Relaxed surfaces of In3Ge3Li2 (Imm2)

Miller indices refer to the conventional cell with roughly a = 4.4 Å, b = 13.3 Å, c = 6.2 Å. A slab's termination, or an adsorbate's site, needn't be the most stable one. Unless it was free, the lattice is the bulk crystal's, which may come from another functional.

A (101) slab (9 Ge, 9 In and 6 Li atoms), relaxed in r2SCAN with the first 8 atoms held:
24
Lattice="7.6689 0 0 -3.8352 6.641 0 0 0 23.3818" pbc="T T F"
In 1.255 2.174 10.782
In 5.051 4.383 10.799
In 1.27 6.566 10.799
Ge 6.375 2.14 11.702
Ge 2.534 4.39 11.682
Ge -1.335 6.591 11.702
Li 3.796 2.16 12.6
Li -0.028 4.367 12.6
In 3.773 2.21 7.464
In 0.027 4.373 7.464
In 3.768 6.527 7.479
Ge 1.228 2.127 7.963
Ge 5.117 4.369 7.966
Ge 1.225 6.616 7.966
Li 6.356 2.149 9.077
Li -1.317 6.579 9.077
In 6.27 2.129 14.396
In -1.292 6.494 14.396
In 2.333 4.042 14.462
Ge 3.689 6.391 14.565
Ge 3.733 2.001 15.506
Ge -0.134 4.233 15.506
Li 4.976 4.24 16.063
Li 1.183 6.43 16.063

A (010) slab (6 Ge, 6 In and 4 Li atoms), relaxed in r2SCAN with the first 5 atoms held:
16
Lattice="4.4204 0 0 0 6.2659 0 0 0 25.4405" pbc="T T F"
Li 2.21 0.066 11.604
Ge 0 1.642 11.621
In 2.21 3.208 11.629
In 0 0.046 13.812
Ge 2.21 4.741 13.812
Ge 0 1.599 6.967
In 2.21 2.854 7.507
In 0 0.166 9.232
Li 0 3.292 9.448
Ge 2.21 4.818 9.377
Li 2.21 0.119 15.968
Ge 0 1.711 15.99
In 2.21 3.292 16.06
In 0 6.024 17.868
Li 0 3.096 18.393
Ge 2.21 4.67 18.446

A (031) slab (9 Ge, 9 In and 6 Li atoms), relaxed in r2SCAN with the first 8 atoms held:
24
Lattice="4.4204 0 0 2.2102 11.5086 0 0 0 23.4154" pbc="T T F"
Li 2.21 6.445 10.796
Li 4.42 10.289 10.786
Ge 4.42 0.077 11.681
Ge 2.21 3.872 11.681
Ge 4.42 7.722 11.719
In 2.21 1.36 12.579
In 4.42 5.155 12.587
In 2.21 8.997 12.629
Li 2.21 1.284 7.015
Li 4.421 5.161 7.141
Ge 4.42 2.602 7.819
Ge 4.42 10.284 8.015
Ge 2.21 6.398 8.053
In 4.419 7.744 8.913
In 4.416 0.139 8.956
In 2.207 3.712 8.986
Li 4.422 0.093 14.343
Li 2.211 3.864 14.312
Ge 4.422 5.172 15.415
Ge 2.211 9.056 15.389
Ge 2.211 1.344 15.491
In 2.212 6.521 15.758
In 4.421 10.256 15.961
In 4.421 2.641 16.101

A (100) slab (15 Ge, 15 In and 10 Li atoms), relaxed in r2SCAN:
40
Lattice="6.2659 0 0 0 13.2833 0 0 0 23.1807" pbc="T T F"
Ge 1.844 6.642 6.752
Ge 1.565 2.316 7.033
Li 3.288 4.394 7
Li 3.288 8.889 7
Ge 1.565 10.967 7.033
In 0.472 0 7.563
In 0.382 4.667 7.686
In 0.382 8.617 7.686
In 3.089 2.188 9.266
In 2.963 6.642 9.296
In 3.089 11.096 9.266
Ge 4.678 0 9.442
Li 6.198 2.249 9.433
Ge 4.633 4.483 9.394
Ge 4.633 8.801 9.394
Li 6.198 11.034 9.433
In 0.072 0 11.59
Ge 1.632 2.202 11.59
Li 3.089 4.454 11.59
In 6.262 4.459 11.59
Ge 1.528 6.642 11.59
Li 3.089 8.829 11.59
In 6.262 8.825 11.59
Ge 1.632 11.082 11.59
Ge 4.678 0 13.739
Li 6.198 2.249 13.748
Li 6.198 11.034 13.748
Ge 4.633 4.483 13.787
Ge 4.633 8.801 13.787
In 3.089 2.188 13.915
In 2.963 6.642 13.885
In 3.089 11.096 13.915
In 0.382 4.667 15.495
In 0.382 8.617 15.495
In 0.472 0 15.618
Ge 1.565 2.316 16.148
Ge 1.565 10.967 16.148
Li 3.288 4.394 16.181
Li 3.288 8.889 16.181
Ge 1.844 6.642 16.429

A (132) slab (15 Ge, 15 In and 10 Li atoms), relaxed in r2SCAN with the first 8 atoms held:
40
Lattice="7.6689 0 0 0.0119 10.836 0 0 0 23.234" pbc="T T F"
Ge 7.621 2.657 11.61
In 2.557 3.56 11.637
Li 7.643 5.371 11.612
Ge 2.553 6.269 11.633
In 5.102 7.189 11.601
Li 2.545 8.983 11.618
Ge 5.107 9.901 11.597
In 7.624 10.784 11.606
Ge 4.877 10.051 6.783
Li 4.981 1.893 7.002
Ge 7.58 2.591 7.029
Ge 2.646 6.352 7.05
Li 2.412 9.036 7.015
In 2.147 3.84 7.572
In 4.984 7.583 7.696
In 7.207 10.827 7.706
In 6.438 3.527 9.3
In 1.344 7.107 9.289
In 3.931 10.735 9.31
Ge 3.839 2.643 9.402
Ge 6.466 6.264 9.421
Ge 1.307 9.831 9.414
Li 1.292 1.702 9.45
Li 3.92 5.347 9.47
Li 1.344 1.732 13.802
Ge 3.898 2.626 13.756
Li 6.414 8.921 13.784
Ge 1.338 9.832 13.812
In 6.422 3.505 13.875
Ge 6.341 6.231 13.852
In 3.915 10.747 13.915
In 1.335 7.088 13.978
In 2.368 3.94 15.524
In 4.551 7.341 15.561
In 7.423 0.118 15.662
Li 5.051 1.812 16.164
Ge 0.021 2.704 16.154
Li 7.48 5.393 16.234
Ge 5.063 9.884 16.207
Ge 2.277 6.417 16.465

A (021) slab (30 Ge, 30 In and 20 Li atoms), relaxed in r2SCAN with the first 28 atoms held:
80
Lattice="8.8407 0 0 0 18.2617 0 0 0 25.7343" pbc="T T F"
Ge 2.21 9.701 11
Ge 6.631 9.701 11
In 2.21 7.012 11.342
In 6.631 7.012 11.342
Ge 0 13.495 11.728
Ge 4.42 13.495 11.728
Li 2.21 1.651 12.121
Li 6.631 1.651 12.121
In 0 10.77 12.144
In 4.42 10.77 12.144
Ge 2.21 17.215 12.478
Ge 6.631 17.215 12.478
Li 0 5.421 12.872
Li 4.42 5.421 12.872
In 2.21 14.575 12.861
In 6.631 14.575 12.861
Ge 0 2.72 13.279
Ge 4.42 2.72 13.279
In 0 0.031 13.621
In 4.42 0.031 13.621
Ge 2.21 6.514 14.007
Ge 6.631 6.514 14.007
In 2.21 3.789 14.423
In 6.631 3.789 14.423
Li 0 12.932 14.4
Li 4.42 12.932 14.4
Ge 0 10.234 14.757
Ge 4.42 10.234 14.757
Ge 0.114 9.254 6.747
Li 2.245 15.647 7.292
Li 6.652 15.638 7.327
In 0.637 6.897 7.816
Ge 2.28 13.049 7.759
Ge 6.613 13.02 7.78
Li 4.466 1.095 8.244
Li 0.021 1.065 8.262
In 1.799 10.544 8.4
In 7.176 10.53 8.386
Ge 0.014 16.705 8.408
Ge 4.456 16.76 8.384
In 2.471 4.703 8.452
In 0.02 14.06 9.052
In 4.454 14.165 9.085
Ge 6.661 2.119 9.297
Ge 2.26 2.18 9.425
In 2.243 17.5 9.785
In 6.652 17.57 9.817
Li 4.418 8.581 9.881
Li 8.802 8.613 9.986
Ge 4.395 5.896 10.121
Ge 8.819 5.862 10.216
In 4.566 3.207 10.608
In 8.795 3.165 10.574
Li 2.237 12.486 10.556
Li 6.609 12.489 10.558
In 4.437 7.598 15.126
In 8.825 7.598 15.122
Li 2.214 16.731 15.072
Li 6.632 16.708 15.063
In 2.213 11.314 15.679
Ge 2.216 13.979 15.694
In 6.629 11.167 15.841
Ge 6.632 13.898 15.774
Ge 0.025 17.803 16.411
Ge 4.402 17.802 16.407
In 4.435 15.165 16.519
In 8.833 15.168 16.514
Li 6.624 6.062 16.615
Li 2.208 6.65 16.863
In 6.634 0.788 16.984
In 2.214 0.885 17.023
Ge 6.623 3.351 17.136
Ge 2.213 3.479 17.147
Li 0.138 9.735 17.377
Li 4.284 9.745 17.379
In 4.455 4.61 17.813
In 8.803 4.598 17.797
Ge 6.631 8.441 17.824
Ge 4.496 7.274 17.961
Ge 8.754 7.263 17.954

A (051) slab (15 Ge, 15 In and 10 Li atoms), relaxed in r2SCAN with the first 15 atoms held:
40
Lattice="4.4204 0 0 2.2102 17.0145 0 0 0 26.9748" pbc="T T F"
In 2.21 9.574 11.692
Ge 2.21 4.365 11.854
Li 4.42 16.214 12.062
In 4.42 5.811 12.467
Ge 4.42 0.656 12.661
Li 2.21 12.46 12.888
In 2.21 2.101 13.265
Ge 4.42 13.904 13.519
In 2.21 15.343 14.138
Ge 2.21 10.133 14.3
Li 2.21 4.968 14.508
In 4.42 11.58 14.913
Ge 4.42 6.425 15.107
Li 4.42 1.215 15.334
In 2.21 7.87 15.711
Li 4.419 4.523 7.107
Ge 2.209 6.041 7.479
Li 2.209 0.92 8.369
In 4.419 7.07 8.591
Ge 4.419 2.358 9.043
In 2.21 3.887 9.194
Ge 4.419 15.492 9.309
Li 4.421 10.497 9.567
In 2.21 16.855 10.042
Ge 2.211 11.849 10.161
Li 2.209 6.696 10.471
In 4.421 13.283 10.797
Ge 4.42 8.161 11.045
Ge 2.21 2.685 15.945
In 4.42 4.111 16.683
Ge 2.21 15.946 16.835
Li 2.21 10.635 16.873
In 2.21 0.28 17.07
Ge 4.42 12.116 17.681
In 2.21 13.526 17.716
Li 4.42 6.802 17.815
Ge 2.21 8.272 18.518
In 4.42 9.698 18.753
Ge 4.42 4.225 19.376
In 2.21 5.648 19.367
